Relaxed structures from a DFT study of CH4 adsorbed on Si-terminated tetragonal WSi2(112)

They can include metastable forms and reference structures, such as a clean host or a free molecule. Learned potentials proposed many of the starting structures, and made any amorphous part.

A slab (CH4Si60W24), relaxed in rev-vdW-DF2 with the first 48 atoms held:
89
Lattice="12.8777 0 0 -3.2607 9.6582 0 0 0 25" pbc="T T F"
Si 3.079 3.092 6
Si 9.518 3.092 6
Si -0.154 6.311 6
Si 6.285 6.311 6
Si 3.051 9.531 6
Si 9.49 9.531 6
Si 5.51 2.3 6.67
Si 11.949 2.3 6.67
Si 2.276 5.519 6.67
Si 8.715 5.519 6.67
Si -0.957 8.739 6.67
Si 5.482 8.739 6.67
W 1.479 1.485 7.322
W 7.918 1.485 7.322
W 4.685 4.705 7.322
W 11.124 4.705 7.322
W 1.451 7.924 7.322
W 7.89 7.924 7.322
Si 3.887 0.671 7.973
Si 10.326 0.671 7.973
Si 0.654 3.89 7.973
Si 7.093 3.89 7.973
Si 3.86 7.109 7.973
Si 10.299 7.109 7.973
Si 3.085 3.098 8.643
Si 9.524 3.098 8.643
Si -0.148 6.317 8.643
Si 6.29 6.317 8.643
Si 3.057 9.537 8.643
Si 9.496 9.537 8.643
W 5.493 2.283 9.294
W 11.932 2.283 9.294
W 2.26 5.503 9.294
W 8.699 5.503 9.294
W -0.973 8.722 9.294
W 5.465 8.722 9.294
Si 1.462 1.468 9.946
Si 7.901 1.468 9.946
Si 4.668 4.688 9.946
Si 11.107 4.688 9.946
Si 1.435 7.907 9.946
Si 7.874 7.907 9.946
Si 3.893 0.676 10.616
Si 10.332 0.676 10.616
Si 0.66 3.896 10.616
Si 7.099 3.896 10.616
Si 3.866 7.115 10.616
Si 10.304 7.115 10.616
W 3.077 3.09 11.27
W 9.516 3.09 11.269
W -0.156 6.309 11.27
W 6.283 6.309 11.27
W 3.049 9.528 11.271
W 9.489 9.528 11.27
Si 5.505 2.299 11.88
Si 11.944 2.299 11.882
Si 2.271 5.519 11.881
Si 8.71 5.518 11.882
Si -0.962 8.738 11.881
Si 5.477 8.738 11.88
Si 1.464 1.456 12.765
Si 7.903 1.457 12.768
Si 4.67 4.676 12.762
Si 11.109 4.676 12.762
Si 1.437 7.896 12.765
Si 7.876 7.894 12.764
W 3.917 0.704 13.177
W 10.357 0.704 13.175
W 0.684 3.923 13.177
W 7.123 3.923 13.176
W 3.89 7.143 13.177
W 10.328 7.142 13.178
Si 3.086 3.055 13.885
Si 9.527 3.054 13.882
Si -0.146 6.274 13.885
Si 6.293 6.272 13.885
Si 3.06 9.495 13.887
Si 9.498 9.494 13.885
Si -0.746 2.226 14.39
Si 5.689 2.23 14.386
Si 2.463 5.445 14.388
Si 8.905 5.439 14.39
Si -0.769 8.663 14.387
Si 5.674 8.66 14.385
H 8.034 2.063 16.584
H 9.692 2.031 17.265
C 8.647 1.742 17.437
H 8.585 0.652 17.538
H 8.278 2.22 18.352

A slab (CH4Si60W24), relaxed in rev-vdW-DF2 with the first 48 atoms held:
89
Lattice="12.8777 0 0 -3.2607 9.6582 0 0 0 25" pbc="T T F"
Si 3.079 3.092 6
Si 9.518 3.092 6
Si -0.154 6.311 6
Si 6.285 6.311 6
Si 3.051 9.531 6
Si 9.49 9.531 6
Si 5.51 2.3 6.67
Si 11.949 2.3 6.67
Si 2.276 5.519 6.67
Si 8.715 5.519 6.67
Si -0.957 8.739 6.67
Si 5.482 8.739 6.67
W 1.479 1.485 7.322
W 7.918 1.485 7.322
W 4.685 4.705 7.322
W 11.124 4.705 7.322
W 1.451 7.924 7.322
W 7.89 7.924 7.322
Si 3.887 0.671 7.973
Si 10.326 0.671 7.973
Si 0.654 3.89 7.973
Si 7.093 3.89 7.973
Si 3.86 7.109 7.973
Si 10.299 7.109 7.973
Si 3.085 3.098 8.643
Si 9.524 3.098 8.643
Si -0.148 6.317 8.643
Si 6.29 6.317 8.643
Si 3.057 9.537 8.643
Si 9.496 9.537 8.643
W 5.493 2.283 9.294
W 11.932 2.283 9.294
W 2.26 5.503 9.294
W 8.699 5.503 9.294
W -0.973 8.722 9.294
W 5.465 8.722 9.294
Si 1.462 1.468 9.946
Si 7.901 1.468 9.946
Si 4.668 4.688 9.946
Si 11.107 4.688 9.946
Si 1.435 7.907 9.946
Si 7.874 7.907 9.946
Si 3.893 0.676 10.616
Si 10.332 0.676 10.616
Si 0.66 3.896 10.616
Si 7.099 3.896 10.616
Si 3.866 7.115 10.616
Si 10.304 7.115 10.616
W 3.077 3.09 11.27
W 9.516 3.09 11.27
W -0.156 6.309 11.27
W 6.283 6.309 11.271
W 3.049 9.529 11.27
W 9.489 9.529 11.269
Si 5.504 2.299 11.881
Si 11.943 2.299 11.882
Si 2.271 5.519 11.881
Si 8.71 5.519 11.882
Si -0.961 8.737 11.882
Si 5.477 8.738 11.881
Si 1.465 1.457 12.762
Si 7.902 1.457 12.763
Si 4.67 4.676 12.765
Si 11.109 4.676 12.764
Si 1.436 7.895 12.766
Si 7.876 7.896 12.767
W 3.917 0.704 13.177
W 10.356 0.705 13.175
W 0.684 3.923 13.177
W 7.123 3.923 13.177
W 3.889 7.143 13.177
W 10.329 7.143 13.175
Si 3.087 3.055 13.885
Si 9.526 3.054 13.885
Si -0.146 6.275 13.885
Si 6.293 6.275 13.887
Si 3.059 9.494 13.885
Si 9.499 9.494 13.882
Si -0.741 2.222 14.389
Si 5.696 2.225 14.388
Si 2.464 5.443 14.388
Si 8.906 5.441 14.388
Si -0.776 8.667 14.39
Si 5.665 8.668 14.386
H 8.376 7.981 16.6
H 7.984 9.633 17.174
C 8.527 8.709 17.408
H 9.599 8.926 17.504
H 8.153 8.292 18.351

A slab (CH4Si60W24), relaxed in rev-vdW-DF2 with the first 48 atoms held:
89
Lattice="12.8777 0 0 -3.2607 9.6582 0 0 0 25" pbc="T T F"
Si 3.079 3.092 6
Si 9.518 3.092 6
Si -0.154 6.311 6
Si 6.285 6.311 6
Si 3.051 9.531 6
Si 9.49 9.531 6
Si 5.51 2.3 6.67
Si 11.949 2.3 6.67
Si 2.276 5.519 6.67
Si 8.715 5.519 6.67
Si -0.957 8.739 6.67
Si 5.482 8.739 6.67
W 1.479 1.485 7.322
W 7.918 1.485 7.322
W 4.685 4.705 7.322
W 11.124 4.705 7.322
W 1.451 7.924 7.322
W 7.89 7.924 7.322
Si 3.887 0.671 7.973
Si 10.326 0.671 7.973
Si 0.654 3.89 7.973
Si 7.093 3.89 7.973
Si 3.86 7.109 7.973
Si 10.299 7.109 7.973
Si 3.085 3.098 8.643
Si 9.524 3.098 8.643
Si -0.148 6.317 8.643
Si 6.29 6.317 8.643
Si 3.057 9.537 8.643
Si 9.496 9.537 8.643
W 5.493 2.283 9.294
W 11.932 2.283 9.294
W 2.26 5.503 9.294
W 8.699 5.503 9.294
W -0.973 8.722 9.294
W 5.465 8.722 9.294
Si 1.462 1.468 9.946
Si 7.901 1.468 9.946
Si 4.668 4.688 9.946
Si 11.107 4.688 9.946
Si 1.435 7.907 9.946
Si 7.874 7.907 9.946
Si 3.893 0.676 10.616
Si 10.332 0.676 10.616
Si 0.66 3.896 10.616
Si 7.099 3.896 10.616
Si 3.866 7.115 10.616
Si 10.304 7.115 10.616
W 3.077 3.09 11.271
W 9.516 3.09 11.269
W -0.156 6.309 11.27
W 6.283 6.309 11.269
W 3.05 9.529 11.27
W 9.488 9.529 11.27
Si 5.504 2.299 11.881
Si 11.943 2.299 11.881
Si 2.272 5.518 11.88
Si 8.711 5.518 11.882
Si -0.962 8.738 11.881
Si 5.477 8.738 11.882
Si 1.465 1.457 12.765
Si 7.904 1.456 12.764
Si 4.671 4.676 12.768
Si 11.108 4.676 12.766
Si 1.436 7.895 12.763
Si 7.876 7.896 12.762
W 3.917 0.703 13.177
W 10.356 0.703 13.177
W 0.684 3.923 13.177
W 7.124 3.923 13.175
W 3.89 7.143 13.175
W 10.328 7.142 13.177
Si 3.088 3.056 13.887
Si 9.526 3.056 13.885
Si -0.147 6.274 13.885
Si 6.293 6.274 13.883
Si 3.06 9.492 13.885
Si 9.498 9.493 13.885
Si -0.743 2.225 14.388
Si 5.701 2.22 14.387
Si 2.458 5.449 14.385
Si 8.895 5.447 14.39
Si -0.771 8.665 14.388
Si 5.67 8.66 14.389
H 5.148 4.651 16.623
H 4.64 6.272 17.191
C 5.282 5.409 17.407
H 6.332 5.725 17.429
H 5.008 4.981 18.379

A slab (CH4Si60W24), relaxed in rev-vdW-DF2 with the first 48 atoms held:
89
Lattice="12.8777 0 0 -3.2607 9.6582 0 0 0 25" pbc="T T F"
Si 3.079 3.092 6
Si 9.518 3.092 6
Si -0.154 6.311 6
Si 6.285 6.311 6
Si 3.051 9.531 6
Si 9.49 9.531 6
Si 5.51 2.3 6.67
Si 11.949 2.3 6.67
Si 2.276 5.519 6.67
Si 8.715 5.519 6.67
Si -0.957 8.739 6.67
Si 5.482 8.739 6.67
W 1.479 1.485 7.322
W 7.918 1.485 7.322
W 4.685 4.705 7.322
W 11.124 4.705 7.322
W 1.451 7.924 7.322
W 7.89 7.924 7.322
Si 3.887 0.671 7.973
Si 10.326 0.671 7.973
Si 0.654 3.89 7.973
Si 7.093 3.89 7.973
Si 3.86 7.109 7.973
Si 10.299 7.109 7.973
Si 3.085 3.098 8.643
Si 9.524 3.098 8.643
Si -0.148 6.317 8.643
Si 6.29 6.317 8.643
Si 3.057 9.537 8.643
Si 9.496 9.537 8.643
W 5.493 2.283 9.294
W 11.932 2.283 9.294
W 2.26 5.503 9.294
W 8.699 5.503 9.294
W -0.973 8.722 9.294
W 5.465 8.722 9.294
Si 1.462 1.468 9.946
Si 7.901 1.468 9.946
Si 4.668 4.688 9.946
Si 11.107 4.688 9.946
Si 1.435 7.907 9.946
Si 7.874 7.907 9.946
Si 3.893 0.676 10.616
Si 10.332 0.676 10.616
Si 0.66 3.896 10.616
Si 7.099 3.896 10.616
Si 3.866 7.115 10.616
Si 10.304 7.115 10.616
W 3.077 3.09 11.27
W 9.516 3.09 11.27
W -0.156 6.309 11.271
W 6.283 6.309 11.27
W 3.05 9.529 11.269
W 9.488 9.529 11.27
Si 5.504 2.299 11.882
Si 11.943 2.299 11.881
Si 2.271 5.519 11.882
Si 8.71 5.519 11.881
Si -0.961 8.738 11.881
Si 5.478 8.737 11.882
Si 1.464 1.457 12.763
Si 7.904 1.457 12.762
Si 4.67 4.676 12.764
Si 11.109 4.676 12.765
Si 1.437 7.896 12.767
Si 7.875 7.895 12.766
W 3.917 0.704 13.175
W 10.355 0.703 13.177
W 0.684 3.923 13.177
W 7.123 3.922 13.177
W 3.89 7.142 13.175
W 10.329 7.143 13.177
Si 3.087 3.054 13.885
Si 9.526 3.055 13.885
Si -0.145 6.275 13.888
Si 6.293 6.275 13.885
Si 3.06 9.493 13.882
Si 9.498 9.494 13.885
Si -0.743 2.225 14.388
Si 5.698 2.222 14.389
Si 2.467 5.441 14.388
Si 8.903 5.444 14.387
Si -0.774 8.668 14.386
Si 5.662 8.667 14.39
H 1.974 7.939 16.642
H 1.401 9.545 17.19
C 2.083 8.715 17.411
H 3.118 9.079 17.416
H 1.84 8.292 18.394

A slab (CH4Si60W24), relaxed in rev-vdW-DF2 with the first 48 atoms held:
89
Lattice="12.8777 0 0 -3.2607 9.6582 0 0 0 25" pbc="T T F"
Si 3.079 3.092 6
Si 9.518 3.092 6
Si -0.154 6.311 6
Si 6.285 6.311 6
Si 3.051 9.531 6
Si 9.49 9.531 6
Si 5.51 2.3 6.67
Si 11.949 2.3 6.67
Si 2.276 5.519 6.67
Si 8.715 5.519 6.67
Si -0.957 8.739 6.67
Si 5.482 8.739 6.67
W 1.479 1.485 7.322
W 7.918 1.485 7.322
W 4.685 4.705 7.322
W 11.124 4.705 7.322
W 1.451 7.924 7.322
W 7.89 7.924 7.322
Si 3.887 0.671 7.973
Si 10.326 0.671 7.973
Si 0.654 3.89 7.973
Si 7.093 3.89 7.973
Si 3.86 7.109 7.973
Si 10.299 7.109 7.973
Si 3.085 3.098 8.643
Si 9.524 3.098 8.643
Si -0.148 6.317 8.643
Si 6.29 6.317 8.643
Si 3.057 9.537 8.643
Si 9.496 9.537 8.643
W 5.493 2.283 9.294
W 11.932 2.283 9.294
W 2.26 5.503 9.294
W 8.699 5.503 9.294
W -0.973 8.722 9.294
W 5.465 8.722 9.294
Si 1.462 1.468 9.946
Si 7.901 1.468 9.946
Si 4.668 4.688 9.946
Si 11.107 4.688 9.946
Si 1.435 7.907 9.946
Si 7.874 7.907 9.946
Si 3.893 0.676 10.616
Si 10.332 0.676 10.616
Si 0.66 3.896 10.616
Si 7.099 3.896 10.616
Si 3.866 7.115 10.616
Si 10.304 7.115 10.616
W 3.077 3.09 11.271
W 9.516 3.09 11.27
W -0.156 6.309 11.27
W 6.283 6.309 11.269
W 3.05 9.529 11.27
W 9.488 9.529 11.27
Si 5.504 2.299 11.881
Si 11.943 2.299 11.881
Si 2.271 5.518 11.88
Si 8.711 5.518 11.881
Si -0.962 8.738 11.881
Si 5.477 8.738 11.882
Si 1.465 1.457 12.764
Si 7.904 1.456 12.763
Si 4.671 4.676 12.767
Si 11.108 4.676 12.765
Si 1.436 7.895 12.762
Si 7.876 7.896 12.762
W 3.917 0.703 13.177
W 10.356 0.703 13.177
W 0.684 3.923 13.177
W 7.123 3.923 13.176
W 3.89 7.143 13.175
W 10.328 7.142 13.177
Si 3.088 3.055 13.887
Si 9.526 3.055 13.885
Si -0.147 6.274 13.886
Si 6.293 6.274 13.883
Si 3.06 9.491 13.885
Si 9.499 9.493 13.885
Si -0.74 2.223 14.387
Si 5.703 2.219 14.386
Si 2.462 5.447 14.383
Si 8.899 5.444 14.389
Si -0.768 8.662 14.387
Si 5.671 8.66 14.39
H 5.286 4.758 16.561
H 4.755 6.345 17.204
C 4.913 5.287 17.448
H 3.961 4.842 17.765
H 5.646 5.2 18.259
